Relaxed structures from a DFT study of Ru(CH3NC(CH3)NCH2) adsorbed on Ru/Si-terminated CsCl-type RuSi(110)

They can include metastable forms and reference structures, such as a clean host or a free molecule. Learned potentials proposed many of the starting structures, and made any amorphous part.

A slab (C4H8N2Ru33Si32), relaxed in rev-vdW-DF2 with the first 32 atoms held:
79
Lattice="10.1525 0 0 -3.3842 9.5719 0 0 0 25" pbc="T T F"
Ru 0.846 1.196 6
Si 3.384 1.196 6
Ru 5.922 1.196 6
Si 8.46 1.196 6
Si 0 3.59 6
Ru 2.538 3.59 6
Si 5.076 3.59 6
Ru 7.614 3.59 6
Ru -0.846 5.982 6
Si 1.692 5.982 6
Ru 4.23 5.982 6
Si 6.768 5.982 6
Si -1.692 8.375 6
Ru 0.846 8.375 6
Si 3.384 8.375 6
Ru 5.922 8.375 6
Si 0 0 8.072
Ru 2.538 0 8.072
Si 5.076 0 8.072
Ru 7.614 0 8.072
Ru -0.846 2.393 8.072
Si 1.692 2.393 8.072
Ru 4.23 2.393 8.072
Si 6.768 2.393 8.072
Si -1.692 4.786 8.072
Ru 0.846 4.786 8.072
Si 3.384 4.786 8.072
Ru 5.922 4.786 8.072
Ru -2.538 7.179 8.072
Si 0 7.179 8.072
Ru 2.538 7.179 8.072
Si 5.076 7.179 8.072
Ru 0.857 1.184 10.106
Ru 5.912 1.179 10.085
Ru 2.528 3.587 10.07
Si 5.083 3.598 10.142
Ru 7.613 3.583 10.073
Ru -0.881 5.997 10.12
Ru 4.245 5.978 10.065
Ru 5.958 8.348 10.112
Ru 0.807 8.378 10.143
Si 3.376 1.203 10.215
Si 8.456 1.203 10.177
Si -0.002 3.588 10.168
Si 1.711 5.977 10.2
Si 6.77 5.975 10.197
Si -1.691 8.385 10.24
Si 3.385 8.365 10.209
Ru 7.643 0.018 12.123
Ru 9.289 2.428 12.12
Ru 4.244 2.481 12.094
Ru 0.845 4.736 12.118
Ru 5.923 4.761 12.104
Si 10.122 0.057 12.209
Si -0.071 7.011 12.244
Ru 2.598 7.141 12.171
Si 5.054 7.169 12.21
Ru 2.428 0.048 12.257
Si 5.2 0.24 12.265
Si 1.698 2.389 12.258
Si 6.793 2.417 12.321
Si 3.378 4.839 12.28
Si 8.451 4.784 12.26
Ru -2.541 7.204 12.251
Ru 0.977 8.395 13.789
N -2.489 7.434 14.385
N -0.898 9.167 14.393
H 6.598 5.641 14.592
H 3.681 1.295 14.844
C -1.82 8.35 15.042
C 3.511 0.247 15.104
C 6.783 6.558 15.167
H 5.804 7.039 15.342
H 7.231 6.279 16.132
H 3.627 0.005 16.167
C -2.071 8.63 16.503
H 1.514 0.113 16.72
H 7.041 8.414 16.77
H -1.422 8.021 17.154

A slab (C4H8N2Ru33Si32), relaxed in rev-vdW-DF2 with the first 32 atoms held:
79
Lattice="10.1525 0 0 -3.3842 9.5719 0 0 0 25" pbc="T T F"
Ru 0.846 1.196 6
Si 3.384 1.196 6
Ru 5.922 1.196 6
Si 8.46 1.196 6
Si 0 3.59 6
Ru 2.538 3.59 6
Si 5.076 3.59 6
Ru 7.614 3.59 6
Ru -0.846 5.982 6
Si 1.692 5.982 6
Ru 4.23 5.982 6
Si 6.768 5.982 6
Si -1.692 8.375 6
Ru 0.846 8.375 6
Si 3.384 8.375 6
Ru 5.922 8.375 6
Si 0 0 8.072
Ru 2.538 0 8.072
Si 5.076 0 8.072
Ru 7.614 0 8.072
Ru -0.846 2.393 8.072
Si 1.692 2.393 8.072
Ru 4.23 2.393 8.072
Si 6.768 2.393 8.072
Si -1.692 4.786 8.072
Ru 0.846 4.786 8.072
Si 3.384 4.786 8.072
Ru 5.922 4.786 8.072
Ru -2.538 7.179 8.072
Si 0 7.179 8.072
Ru 2.538 7.179 8.072
Si 5.076 7.179 8.072
Ru 0.853 1.206 10.077
Ru 5.96 1.178 10.113
Ru 2.549 3.6 10.089
Ru 7.615 3.583 10.083
Ru -0.843 5.99 10.069
Ru 4.21 6.015 10.141
Ru 0.866 8.365 10.11
Ru 5.91 8.402 10.112
Si 3.384 1.204 10.177
Si 8.479 1.215 10.161
Si -0.012 3.577 10.155
Si 5.097 3.6 10.227
Si 1.673 5.968 10.19
Si 6.781 5.979 10.18
Si -1.687 8.386 10.166
Si 3.379 8.373 10.227
Ru 2.507 0.014 12.119
Ru 4.227 2.375 12.135
Ru 9.299 2.371 12.112
Ru 0.761 4.744 12.101
Ru -2.473 7.192 12.11
Si 5.011 0.018 12.187
Si 3.178 4.585 12.245
Ru 5.981 4.801 12.181
Ru 2.476 7.251 12.244
Si 5.247 7.28 12.24
Ru 4.203 9.533 12.239
Si 1.66 2.353 12.325
Si 6.765 2.413 12.269
Si 8.407 4.765 12.284
Si 0.026 7.185 12.257
Si 6.754 9.566 12.3
Ru 4.201 5.818 13.815
N 3.203 7.594 14.226
C 3.832 8.916 14.295
H 6.528 0.062 14.774
H 4.766 8.858 14.877
C 2.444 7.047 15.279
H 0.803 8.401 15.311
N 2.802 5.8 15.39
H 1.46 4.209 15.49
C 1.42 7.828 16.023
C 2.131 4.778 16.159
H 2.876 4.077 16.558
H 0.762 7.178 16.612
H 1.901 8.552 16.702
H 1.544 5.193 16.992

A slab (C4H8N2Ru33Si32), relaxed in rev-vdW-DF2 with the first 32 atoms held:
79
Lattice="10.1525 0 0 -3.3842 9.5719 0 0 0 25" pbc="T T F"
Ru 0.846 1.196 6
Si 3.384 1.196 6
Ru 5.922 1.196 6
Si 8.46 1.196 6
Si 0 3.59 6
Ru 2.538 3.59 6
Si 5.076 3.59 6
Ru 7.614 3.59 6
Ru -0.846 5.982 6
Si 1.692 5.982 6
Ru 4.23 5.982 6
Si 6.768 5.982 6
Si -1.692 8.375 6
Ru 0.846 8.375 6
Si 3.384 8.375 6
Ru 5.922 8.375 6
Si 0 0 8.072
Ru 2.538 0 8.072
Si 5.076 0 8.072
Ru 7.614 0 8.072
Ru -0.846 2.393 8.072
Si 1.692 2.393 8.072
Ru 4.23 2.393 8.072
Si 6.768 2.393 8.072
Si -1.692 4.786 8.072
Ru 0.846 4.786 8.072
Si 3.384 4.786 8.072
Ru 5.922 4.786 8.072
Ru -2.538 7.179 8.072
Si 0 7.179 8.072
Ru 2.538 7.179 8.072
Si 5.076 7.179 8.072
Ru 7.601 3.567 10.034
Ru 0.83 1.176 10.089
Ru 5.895 1.183 10.065
Ru 2.518 3.578 10.072
Ru -0.856 6.016 10.074
Ru 4.223 5.973 10.086
Ru 0.851 8.365 10.094
Si 3.39 1.206 10.159
Si 8.466 1.218 10.158
Si -0.015 3.628 10.181
Si 5.067 3.578 10.153
Si 6.808 5.949 10.234
Si 1.704 5.991 10.176
Ru 5.957 8.32 10.157
Si -1.685 8.37 10.227
Si 3.385 8.403 10.23
Ru 2.587 0.048 12.11
Ru 7.615 0.149 12.146
Ru 4.217 2.411 12.112
Ru -0.846 2.475 12.107
Ru 5.925 4.694 12.111
Ru 0.867 4.816 12.12
Ru 2.544 7.179 12.146
Si 5.014 6.918 12.197
Si 0.018 7.18 12.203
Si 5.145 0.038 12.261
Si 0.119 0.186 12.287
Si 1.711 2.434 12.294
Si 6.772 2.396 12.263
Ru -2.449 7.104 12.303
Si 3.363 4.752 12.356
Si -1.684 4.794 12.745
Ru 5.693 8.422 13.756
N -2.268 7.135 14.414
N -1.696 4.913 14.589
H 8.873 2.876 14.717
H -1.992 9.203 14.765
C -2.724 8.393 14.909
C -1.959 6.096 15.179
C 8.803 3.745 15.392
H -0.369 3.858 15.884
H 7.034 8.372 15.943
H 8.031 3.528 16.147
C -1.862 6.229 16.673
H -1.649 7.263 16.959
H -1.067 5.587 17.07
H 7.346 5.922 17.154

A slab (C4H8N2Ru33Si32), relaxed in rev-vdW-DF2 with the first 32 atoms held:
79
Lattice="10.1525 0 0 -3.3842 9.5719 0 0 0 25" pbc="T T F"
Ru 0.846 1.196 6
Si 3.384 1.196 6
Ru 5.922 1.196 6
Si 8.46 1.196 6
Si 0 3.59 6
Ru 2.538 3.59 6
Si 5.076 3.59 6
Ru 7.614 3.59 6
Ru -0.846 5.982 6
Si 1.692 5.982 6
Ru 4.23 5.982 6
Si 6.768 5.982 6
Si -1.692 8.375 6
Ru 0.846 8.375 6
Si 3.384 8.375 6
Ru 5.922 8.375 6
Si 0 0 8.072
Ru 2.538 0 8.072
Si 5.076 0 8.072
Ru 7.614 0 8.072
Ru -0.846 2.393 8.072
Si 1.692 2.393 8.072
Ru 4.23 2.393 8.072
Si 6.768 2.393 8.072
Si -1.692 4.786 8.072
Ru 0.846 4.786 8.072
Si 3.384 4.786 8.072
Ru 5.922 4.786 8.072
Ru -2.538 7.179 8.072
Si 0 7.179 8.072
Ru 2.538 7.179 8.072
Si 5.076 7.179 8.072
Ru 0.853 1.198 10.087
Ru 5.928 1.212 10.098
Ru 2.544 3.591 10.076
Ru 7.641 3.59 10.112
Ru -0.865 6.013 10.109
Ru 4.223 5.998 10.084
Ru 0.855 8.38 10.089
Ru 5.958 8.365 10.107
Si 3.38 1.185 10.169
Si 8.472 1.198 10.206
Si 0.007 3.569 10.195
Si 5.063 3.588 10.179
Si 1.697 5.983 10.173
Si 6.744 5.981 10.217
Si -1.689 8.383 10.193
Si 3.384 8.374 10.18
Ru 4.169 2.364 12.119
Ru 0.865 4.79 12.106
Ru 5.857 4.772 12.114
Ru 2.525 7.174 12.134
Ru -0.838 9.552 12.123
Ru 4.226 9.552 12.121
Ru -0.824 2.362 12.201
Si -1.641 4.895 12.188
Si 0.002 7.183 12.246
Si 5.047 7.156 12.232
Ru 7.575 7.167 12.244
Si 0.009 0.021 12.275
Si 6.646 2.314 12.287
Si 1.641 2.372 12.278
Si 3.393 4.784 12.253
Si 1.688 9.551 12.279
Ru 7.752 3.559 13.922
C 7.683 6.719 14.471
H 4.383 2.81 14.688
H -1.44 6.987 14.731
N 7.412 5.382 14.86
H 6.974 7.435 14.913
H 4.713 6.442 15.155
N 6.225 3.629 15.318
C 6.246 4.962 15.402
C 5.076 2.801 15.565
H 5.395 1.761 15.715
C 5.189 5.857 15.96
H 4.511 3.131 16.452
H 4.405 5.283 16.466
H 5.63 6.569 16.673

A slab (C4H8N2Ru33Si32), relaxed in rev-vdW-DF2 with the first 32 atoms held:
79
Lattice="10.1525 0 0 -3.3842 9.5719 0 0 0 25" pbc="T T F"
Ru 0.846 1.196 6
Si 3.384 1.196 6
Ru 5.922 1.196 6
Si 8.46 1.196 6
Si 0 3.59 6
Ru 2.538 3.59 6
Si 5.076 3.59 6
Ru 7.614 3.59 6
Ru -0.846 5.982 6
Si 1.692 5.982 6
Ru 4.23 5.982 6
Si 6.768 5.982 6
Si -1.692 8.375 6
Ru 0.846 8.375 6
Si 3.384 8.375 6
Ru 5.922 8.375 6
Si 0 0 8.072
Ru 2.538 0 8.072
Si 5.076 0 8.072
Ru 7.614 0 8.072
Ru -0.846 2.393 8.072
Si 1.692 2.393 8.072
Ru 4.23 2.393 8.072
Si 6.768 2.393 8.072
Si -1.692 4.786 8.072
Ru 0.846 4.786 8.072
Si 3.384 4.786 8.072
Ru 5.922 4.786 8.072
Ru -2.538 7.179 8.072
Si 0 7.179 8.072
Ru 2.538 7.179 8.072
Si 5.076 7.179 8.072
Ru 0.837 1.209 10.065
Ru 5.908 1.18 10.085
Si 8.467 1.205 10.142
Ru 2.5 3.614 10.112
Ru 7.608 3.585 10.073
Ru -0.821 5.953 10.12
Ru 4.214 5.988 10.105
Ru 0.861 8.339 10.143
Ru 5.923 8.364 10.069
Si 3.374 1.193 10.21
Si -0.008 3.589 10.197
Si 5.084 3.588 10.177
Si 1.701 5.987 10.24
Si 6.768 5.98 10.167
Si -1.703 8.391 10.2
Si 3.393 8.37 10.215
Ru 7.694 0.043 12.094
Ru 4.238 2.426 12.123
Ru 9.283 2.386 12.104
Ru 5.962 4.782 12.12
Ru 7.568 7.161 12.118
Ru 2.482 0.043 12.172
Si 1.691 2.369 12.209
Si 3.448 4.776 12.209
Si -0.135 7.056 12.245
Si 0.051 0.012 12.281
Si 5.263 0.198 12.265
Si 6.784 2.425 12.322
Ru 0.87 4.792 12.251
Si 8.462 4.776 12.26
Ru 2.621 7.091 12.257
Si 5.071 7.184 12.257
Ru 0.825 8.507 13.788
N 1.071 4.918 14.386
N 2.175 6.995 14.393
H -0.269 3.32 14.597
H 3.381 8.687 14.847
C 1.714 5.852 15.042
C 2.448 8.177 15.106
C 0.541 3.793 15.167
H 1.32 3.027 15.331
H 0.139 4.119 16.138
H 2.182 8.203 16.169
C 2.067 5.705 16.502
H 2.995 6.247 16.717
H 2.212 4.651 16.763
H 1.278 6.109 17.157
